Relaxed structures: P21/m TiS3(101) on Cmcm InPO4(010)

2 cells of TiS3(101) on 2 of InPO4(010), with [010] along [001]; the film is strained by −0.1% and −0.3% in the plane and +0.3% along its normal. The learned potential PET-MAD placed the film on the substrate, for up to three pairs of terminations. DFT then relaxed up to 6 Å on each side of the interface, with the rest of the substrate held and the rest of the film rigid, and the same atoms of each slab alone.

The interface (20 In, 80 O, 20 P, 72 S and 24 Ti atoms), relaxed in r2SCAN+rVV10:
216
Lattice="0 6.7833 0 -10.6585 0 0 0 0 60.48" pbc="T T F"
O -7.258 3.789 6.672
O -1.929 3.789 6.672
O -7.265 6.385 6.668
O -1.935 6.385 6.668
P -7.77 5.087 7.303
P -2.441 5.087 7.303
O -9.353 5.084 7.556
O -4.024 5.084 7.556
In -5.603 3.429 8.209
In -0.274 3.429 8.209
In -5.604 6.747 8.209
In -0.275 6.747 8.209
O -9.457 1.693 8.363
O -6.845 1.696 8.415
O -4.128 1.693 8.363
O -1.515 1.696 8.415
O -6.961 5.09 8.672
O -1.632 5.09 8.672
P -8.157 1.695 9.294
P -2.828 1.695 9.294
O -8.111 0.417 10.095
O -2.782 0.417 10.095
O -8.111 2.973 10.094
O -2.782 2.973 10.094
O -10.622 3.777 10.25
O -5.293 3.777 10.25
O -10.623 6.397 10.25
O -5.294 6.397 10.25
P -10.652 5.087 11.012
P -5.323 5.087 11.012
O -9.386 5.088 11.917
O -6.602 5.088 11.917
O -4.056 5.088 11.917
O -1.273 5.088 11.917
In -7.994 0 12.152
In -2.665 0 12.152
In -7.994 3.392 12.152
In -2.665 3.392 12.152
O -9.386 1.696 12.387
O -6.602 1.696 12.387
O -4.056 1.696 12.387
O -1.273 1.696 12.387
P -5.329 1.696 13.296
P 0 1.696 13.296
O -5.329 0.405 14.083
O 0 0.405 14.083
O -5.329 2.986 14.083
O 0 2.986 14.083
O -7.994 3.797 14.193
O -2.665 3.797 14.193
O -7.994 6.378 14.193
O -2.665 6.378 14.193
P -7.994 5.088 14.98
P -2.665 5.088 14.98
O -9.267 5.088 15.889
O -6.721 5.088 15.889
O -3.937 5.088 15.889
O -1.392 5.088 15.889
In -5.329 0 16.124
In 0 0 16.124
In -5.329 3.392 16.124
In 0 3.392 16.124
O -9.267 1.696 16.359
O -6.721 1.696 16.359
O -3.937 1.696 16.359
O -1.392 1.696 16.359
P -7.994 1.696 17.268
P -2.665 1.696 17.268
O -7.994 0.405 18.055
O -2.665 0.405 18.055
O -7.994 2.986 18.055
O -2.665 2.986 18.055
O -5.329 3.797 18.166
O 0 3.797 18.166
O -5.329 6.378 18.166
O 0 6.378 18.166
P -5.329 5.088 18.953
P 0 5.088 18.953
O -9.386 5.088 19.861
O -6.602 5.088 19.861
O -4.056 5.088 19.861
O -1.273 5.088 19.861
In -7.994 0 20.096
In -2.665 0 20.096
In -7.994 3.392 20.096
In -2.665 3.392 20.096
O -9.386 1.696 20.331
O -6.602 1.696 20.331
O -4.056 1.696 20.331
O -1.273 1.696 20.331
P -10.654 1.645 21.229
P -5.333 1.69 21.256
O -10.63 0.276 21.872
O -5.367 0.388 22.035
O -10.624 2.865 22.114
O -5.314 2.948 22.097
O -7.906 3.717 22.124
O -7.992 6.297 22.144
O -2.751 6.362 22.127
O -2.655 3.792 22.171
P -8.057 4.991 22.928
P -2.736 5.095 22.948
O -9.434 4.92 23.647
O -4.027 5.078 23.848
O -6.831 5.036 23.942
O -1.46 5.141 23.868
In -10.586 6.645 23.891
O -1.383 1.326 23.98
In -5.401 0.021 24.069
In -0.384 3.302 24.118
In -5.389 3.352 24.153
O -3.948 1.66 24.358
O -6.931 1.698 24.486
O -9.226 2.746 24.963
O -8.943 0.276 25.088
P -2.512 1.59 25.102
P -8.274 1.628 25.346
O -2.107 3.033 25.453
O -2.514 0.496 26.089
S -5.786 6.398 26.58
O -7.92 1.764 26.827
S -5.461 3.176 26.77
S -3.949 3.885 27.928
S -4.597 0.265 28.102
Ti -6.653 1.388 28.262
Ti -6.029 4.883 28.504
S -7.812 6.487 29.238
S -7.625 3.343 29.268
S -2.598 3.234 30.526
S -2.605 6.632 30.517
S -5.434 1.578 30.698
S -5.334 4.979 30.81
S -8.673 1.585 31.729
Ti -6.857 3.277 31.748
Ti -6.87 6.674 31.747
S -8.665 4.976 31.787
Ti -3.225 1.56 32.233
S -1.406 3.26 32.185
Ti -3.197 4.954 32.247
S -1.401 6.664 32.161
S -4.668 3.254 33.271
S -4.67 6.659 33.274
S -7.528 1.581 33.418
S -7.485 4.97 33.45
S -10.419 3.305 34.632
S -10.419 6.696 34.632
S -2.518 1.572 34.795
S -2.518 4.964 34.795
Ti -3.956 3.252 35.823
Ti -3.956 6.644 35.823
S -5.776 1.57 35.893
S -5.776 4.962 35.893
Ti -0.356 1.582 36.331
S -9.195 3.276 36.253
Ti -0.356 4.974 36.331
S -9.195 6.667 36.253
S -1.795 3.263 37.358
S -1.795 6.655 37.358
S -4.562 1.529 37.522
S -4.562 4.921 37.522
S -7.559 3.305 38.729
S -7.559 6.696 38.729
S -10.316 1.572 38.893
S -10.316 4.964 38.893
Ti -1.096 3.252 39.92
Ti -1.096 6.644 39.92
S -2.916 1.57 39.99
S -2.916 4.962 39.99
Ti -8.154 1.582 40.429
S -6.335 3.276 40.351
Ti -8.154 4.974 40.429
S -6.335 6.667 40.351
S -9.593 3.263 41.455
S -9.593 6.655 41.455
S -1.701 1.529 41.62
S -1.701 4.921 41.62
S -4.698 3.305 42.827
S -4.698 6.696 42.827
S -7.456 1.572 42.991
S -7.456 4.964 42.991
Ti -8.895 3.252 44.018
Ti -8.895 6.644 44.018
S -0.056 1.57 44.088
S -0.056 4.962 44.088
S -3.474 3.276 44.448
S -3.474 6.667 44.448
Ti -5.294 1.582 44.526
Ti -5.294 4.974 44.526
S -6.733 3.263 45.553
S -6.733 6.655 45.553
S -9.5 1.529 45.718
S -9.5 4.921 45.718
S -1.838 3.305 46.924
S -1.838 6.696 46.924
S -4.628 1.587 47.069
S -4.628 4.979 47.069
Ti -6.075 3.284 48.096
Ti -6.075 6.676 48.096
S -7.891 1.597 48.168
S -7.891 4.988 48.168
Ti -2.447 1.596 48.612
S -0.642 3.285 48.58
Ti -2.447 4.987 48.612
S -0.642 6.677 48.58
S -3.932 3.288 49.575
S -3.932 6.68 49.575
S -6.69 1.582 49.807
S -6.69 4.973 49.807
S -1.718 1.594 51.109
S -1.718 4.986 51.109
Ti -3.192 3.287 51.941
Ti -3.192 6.679 51.941
S -4.962 1.598 52.344
S -4.962 4.99 52.344
S -3.48 1.587 53.76
S -3.48 4.979 53.76

The strained slab of P21/m TiS3(101) alone (72 S and 24 Ti atoms), relaxed in r2SCAN+rVV10:
96
Lattice="0 6.7833 0 -10.6585 0 0 0 0 40.32" pbc="T T F"
S -5.829 3.267 6.561
S -5.829 6.659 6.561
S -4.324 3.272 7.95
S -4.324 6.663 7.95
Ti -6.102 1.572 8.388
Ti -6.102 4.964 8.388
S -7.574 3.271 9.225
S -7.574 6.662 9.225
S -2.601 3.27 10.523
S -2.601 6.661 10.523
S -5.332 1.574 10.755
S -5.332 4.966 10.755
S -8.642 1.577 11.716
Ti -6.836 3.271 11.723
S -8.642 4.968 11.716
Ti -6.836 6.663 11.723
S -1.371 3.265 12.147
S -1.371 6.657 12.147
Ti -3.19 1.573 12.238
Ti -3.19 4.965 12.238
S -4.646 3.267 13.27
S -4.646 6.659 13.27
S -7.492 1.575 13.402
S -7.492 4.966 13.402
S -10.401 3.311 14.615
S -10.401 6.703 14.615
S -2.5 1.579 14.778
S -2.5 4.97 14.778
Ti -3.938 3.258 15.806
Ti -3.938 6.65 15.806
S -5.758 1.576 15.876
S -5.758 4.968 15.876
S -9.177 3.282 16.236
S -9.177 6.674 16.236
Ti -0.338 1.589 16.314
Ti -0.338 4.98 16.314
S -1.777 3.27 17.34
S -1.777 6.661 17.34
S -4.543 1.536 17.505
S -4.543 4.927 17.505
S -7.54 3.311 18.712
S -7.54 6.703 18.712
S -10.298 1.579 18.876
S -10.298 4.97 18.876
Ti -1.078 3.258 19.903
Ti -1.078 6.65 19.903
S -2.898 1.576 19.973
S -2.898 4.968 19.973
S -6.317 3.282 20.334
S -6.317 6.674 20.334
Ti -8.136 1.589 20.412
Ti -8.136 4.98 20.412
S -9.575 3.27 21.438
S -9.575 6.661 21.438
S -1.683 1.536 21.603
S -1.683 4.927 21.603
S -4.68 3.311 22.81
S -4.68 6.703 22.81
S -7.438 1.579 22.974
S -7.438 4.97 22.974
Ti -8.876 3.258 24.001
Ti -8.876 6.65 24.001
S -0.038 1.576 24.071
S -0.038 4.968 24.071
S -3.456 3.282 24.431
S -3.456 6.674 24.431
Ti -5.276 1.589 24.509
Ti -5.276 4.98 24.509
S -6.715 3.27 25.536
S -6.715 6.661 25.536
S -9.482 1.536 25.701
S -9.482 4.927 25.701
S -1.82 3.311 26.907
S -1.82 6.703 26.907
S -4.61 1.594 27.052
S -4.61 4.985 27.052
Ti -6.057 3.29 28.079
Ti -6.057 6.682 28.079
S -7.872 1.603 28.151
S -7.872 4.995 28.151
Ti -2.429 1.602 28.595
S -0.624 3.291 28.563
Ti -2.429 4.994 28.595
S -0.624 6.683 28.563
S -3.914 3.294 29.558
S -3.914 6.686 29.558
S -6.671 1.588 29.79
S -6.671 4.98 29.79
S -1.7 1.6 31.092
S -1.7 4.992 31.092
Ti -3.174 3.293 31.924
Ti -3.174 6.685 31.924
S -4.944 1.605 32.327
S -4.944 4.996 32.327
S -3.462 1.594 33.743
S -3.462 4.985 33.743

The interface (20 In, 80 O, 20 P, 72 S and 24 Ti atoms), relaxed in r2SCAN+rVV10:
216
Lattice="0 6.7833 0 -10.6585 0 0 0 0 57.6" pbc="T T F"
O -7.258 3.789 6.888
O -1.929 3.789 6.888
O -7.265 6.385 6.885
O -1.935 6.385 6.885
P -7.77 5.087 7.519
P -2.441 5.087 7.519
O -9.353 5.084 7.772
O -4.024 5.084 7.772
In -5.603 3.429 8.426
In -0.274 3.429 8.426
In -5.604 6.747 8.425
In -0.275 6.747 8.425
O -9.457 1.693 8.58
O -6.845 1.696 8.631
O -4.128 1.693 8.58
O -1.515 1.696 8.631
O -6.961 5.09 8.888
O -1.632 5.09 8.888
P -8.157 1.695 9.511
P -2.828 1.695 9.511
O -8.111 0.417 10.311
O -2.782 0.417 10.311
O -8.111 2.973 10.31
O -2.782 2.973 10.31
O -10.622 3.777 10.467
O -5.293 3.777 10.467
O -10.623 6.397 10.466
O -5.294 6.397 10.466
P -10.652 5.087 11.228
P -5.323 5.087 11.228
O -9.386 5.088 12.133
O -6.602 5.088 12.133
O -4.056 5.088 12.133
O -1.273 5.088 12.133
In -7.994 0 12.368
In -2.665 0 12.368
In -7.994 3.392 12.368
In -2.665 3.392 12.368
O -9.386 1.696 12.603
O -6.602 1.696 12.603
O -4.056 1.696 12.603
O -1.273 1.696 12.603
P -5.329 1.696 13.512
P 0 1.696 13.512
O -5.329 0.405 14.299
O 0 0.405 14.299
O -5.329 2.986 14.299
O 0 2.986 14.299
O -7.994 3.797 14.41
O -2.665 3.797 14.41
O -7.994 6.378 14.41
O -2.665 6.378 14.41
P -7.994 5.088 15.197
P -2.665 5.088 15.197
O -9.267 5.088 16.105
O -6.721 5.088 16.105
O -3.937 5.088 16.105
O -1.392 5.088 16.105
In -5.329 0 16.34
In 0 0 16.34
In -5.329 3.392 16.34
In 0 3.392 16.34
O -9.267 1.696 16.576
O -6.721 1.696 16.576
O -3.937 1.696 16.576
O -1.392 1.696 16.576
P -7.994 1.696 17.484
P -2.665 1.696 17.484
O -7.994 0.405 18.271
O -2.665 0.405 18.271
O -7.994 2.986 18.271
O -2.665 2.986 18.271
O -5.329 3.797 18.382
O 0 3.797 18.382
O -5.329 6.378 18.382
O 0 6.378 18.382
P -5.329 5.088 19.169
P 0 5.088 19.169
O -9.386 5.088 20.078
O -6.602 5.088 20.078
O -4.056 5.088 20.078
O -1.273 5.088 20.078
In -7.994 0 20.313
In -2.665 0 20.313
In -7.994 3.392 20.313
In -2.665 3.392 20.313
O -9.386 1.696 20.548
O -6.602 1.696 20.548
O -4.056 1.696 20.548
O -1.273 1.696 20.548
P -10.652 1.663 21.423
P -5.334 1.694 21.498
O -10.634 0.262 22.005
O -10.579 2.954 22.214
O -5.313 0.423 22.337
O -5.394 2.958 22.333
O -2.923 3.71 22.329
O -7.991 3.819 22.385
O -2.749 6.261 22.375
O -7.943 6.388 22.364
P -2.824 4.963 23.148
P -8.092 5.114 23.165
O -1.642 1.676 23.565
O -9.457 5.139 23.932
O -1.499 4.85 23.97
In -0.38 6.633 23.965
O -4.073 5.032 24.142
O -6.862 5.111 24.201
O -9.478 1.226 24.345
In -0.04 3.257 24.272
In -5.461 0.015 24.409
In -5.493 3.361 24.403
O -6.935 1.723 24.476
O -3.929 1.695 24.78
P -2.331 1.61 24.94
P -8.338 1.779 25.23
O -1.905 0.23 25.481
O -8.807 3.211 25.484
O -1.678 2.781 25.703
O -8.165 0.933 26.46
S -5.885 3.111 27.217
S -5.816 6.412 27.283
S -3.172 4.753 27.41
S -3.32 1.361 27.54
Ti -7.394 1.252 28.315
S -9.059 3.087 28.266
Ti -7.193 4.69 28.5
S -9.136 6.289 28.526
S -1.892 1.323 28.969
S -1.896 4.717 28.99
Ti -3.738 3.059 29.117
Ti -3.75 6.412 29.104
S -5.238 1.341 30.045
S -8.041 2.958 30.033
S -5.238 4.705 30.073
S -7.884 6.427 30.117
S -0.32 1.347 31.434
S -0.314 4.739 31.432
S -3.078 3.029 31.625
S -3.083 6.417 31.622
Ti -4.527 1.327 32.635
Ti -4.527 4.718 32.635
S -6.347 3.036 32.705
S -6.347 6.428 32.705
S -9.765 1.35 33.065
Ti -0.926 3.048 33.143
S -9.765 4.742 33.065
Ti -0.926 6.44 33.143
S -2.366 1.338 34.17
S -2.366 4.729 34.17
S -5.132 2.995 34.335
S -5.132 6.387 34.335
S -8.129 1.379 35.542
S -8.129 4.771 35.542
S -0.228 3.038 35.705
S -0.228 6.43 35.705
Ti -1.667 1.327 36.733
Ti -1.667 4.718 36.733
S -3.487 3.036 36.803
S -3.487 6.428 36.803
S -6.905 1.35 37.163
Ti -8.725 3.048 37.241
S -6.905 4.742 37.163
Ti -8.725 6.44 37.241
S -10.164 1.338 38.267
S -10.164 4.729 38.267
S -2.272 2.995 38.432
S -2.272 6.387 38.432
S -5.269 1.379 39.639
S -5.269 4.771 39.639
S -8.027 3.038 39.803
S -8.027 6.43 39.803
Ti -9.465 1.327 40.83
Ti -9.465 4.718 40.83
S -0.627 3.036 40.9
S -0.627 6.428 40.9
S -4.045 1.35 41.26
Ti -5.864 3.048 41.338
S -4.045 4.742 41.26
Ti -5.864 6.44 41.338
S -7.304 1.338 42.365
S -7.304 4.729 42.365
S -10.07 2.995 42.53
S -10.07 6.387 42.53
S -2.409 1.379 43.737
S -2.409 4.771 43.737
S -5.166 3.038 43.9
S -5.166 6.43 43.9
Ti -6.605 1.327 44.928
Ti -6.605 4.718 44.928
S -8.425 3.036 44.998
S -8.425 6.428 44.998
S -1.185 1.35 45.358
Ti -3.004 3.048 45.436
S -1.185 4.742 45.358
Ti -3.004 6.44 45.436
S -4.457 1.347 46.446
S -4.457 4.738 46.446
S -7.205 3.022 46.626
S -7.205 6.414 46.626
S -10.086 1.351 47.848
S -10.086 4.742 47.848
S -2.342 3.044 47.939
S -2.342 6.435 47.939
Ti -3.741 1.349 49.034
Ti -3.741 4.741 49.034
S -5.559 3.049 49.109
S -5.559 6.441 49.109
Ti -0.337 3.043 49.399
Ti -0.337 6.434 49.399
S -9.169 1.345 49.684
S -9.169 4.736 49.684
S -1.594 1.347 50.531
S -1.594 4.739 50.531
S -4.336 3.042 50.739
S -4.336 6.434 50.739

The strained slab of P21/m TiS3(101) alone (72 S and 24 Ti atoms), relaxed in r2SCAN+rVV10:
96
Lattice="0 6.7833 0 -10.6585 0 0 0 0 38.4" pbc="T T F"
S -3.276 1.339 7.485
S -3.276 4.73 7.485
S -5.976 3.035 7.689
S -5.976 6.427 7.689
S -9.073 3.036 8.525
S -9.073 6.428 8.525
Ti -7.241 1.34 8.814
Ti -7.241 4.732 8.814
S -2.02 1.339 9.095
S -2.02 4.731 9.095
Ti -3.836 3.035 9.198
Ti -3.836 6.427 9.198
S -5.246 1.339 10.304
S -5.246 4.731 10.304
S -8.18 3.035 10.367
S -8.18 6.427 10.367
S -0.363 1.356 11.608
S -0.363 4.748 11.608
S -3.109 3.035 11.777
S -3.109 6.426 11.777
Ti -4.56 1.335 12.802
Ti -4.56 4.726 12.802
S -6.38 3.044 12.872
S -6.38 6.436 12.872
S -9.798 1.358 13.232
S -9.798 4.75 13.232
Ti -0.959 3.056 13.31
Ti -0.959 6.448 13.31
S -2.398 1.346 14.337
S -2.398 4.738 14.337
S -5.165 3.003 14.502
S -5.165 6.395 14.502
S -8.162 1.387 15.709
S -8.162 4.779 15.709
S -0.261 3.047 15.872
S -0.261 6.438 15.872
Ti -1.7 1.335 16.899
Ti -1.7 4.726 16.899
S -3.519 3.044 16.97
S -3.519 6.436 16.97
S -6.938 1.358 17.33
S -6.938 4.75 17.33
Ti -8.757 3.056 17.408
Ti -8.757 6.448 17.408
S -10.197 1.346 18.434
S -10.197 4.738 18.434
S -2.305 3.003 18.599
S -2.305 6.395 18.599
S -5.302 1.387 19.806
S -5.302 4.779 19.806
S -8.059 3.047 19.97
S -8.059 6.438 19.97
Ti -9.498 1.335 20.997
Ti -9.498 4.726 20.997
S -0.659 3.044 21.067
S -0.659 6.436 21.067
S -4.078 1.358 21.427
S -4.078 4.75 21.427
Ti -5.897 3.056 21.505
Ti -5.897 6.448 21.505
S -7.336 1.346 22.532
S -7.336 4.738 22.532
S -10.103 3.003 22.697
S -10.103 6.395 22.697
S -2.441 1.387 23.904
S -2.441 4.779 23.904
S -5.199 3.047 24.067
S -5.199 6.438 24.067
Ti -6.638 1.335 25.094
Ti -6.638 4.726 25.094
S -8.458 3.044 25.165
S -8.458 6.436 25.165
S -1.218 1.358 25.525
S -1.218 4.75 25.525
Ti -3.037 3.056 25.603
Ti -3.037 6.448 25.603
S -4.49 1.355 26.613
S -4.49 4.747 26.613
S -7.238 3.03 26.793
S -7.238 6.422 26.793
S -10.118 1.359 28.015
S -10.118 4.75 28.015
S -2.375 3.052 28.106
S -2.375 6.443 28.106
Ti -3.774 1.357 29.201
Ti -3.774 4.749 29.201
S -5.592 3.057 29.276
S -5.592 6.449 29.276
Ti -0.37 3.051 29.566
Ti -0.37 6.442 29.566
S -9.201 1.353 29.851
S -9.201 4.744 29.851
S -1.626 1.355 30.698
S -1.626 4.747 30.698
S -4.369 3.051 30.906
S -4.369 6.442 30.906
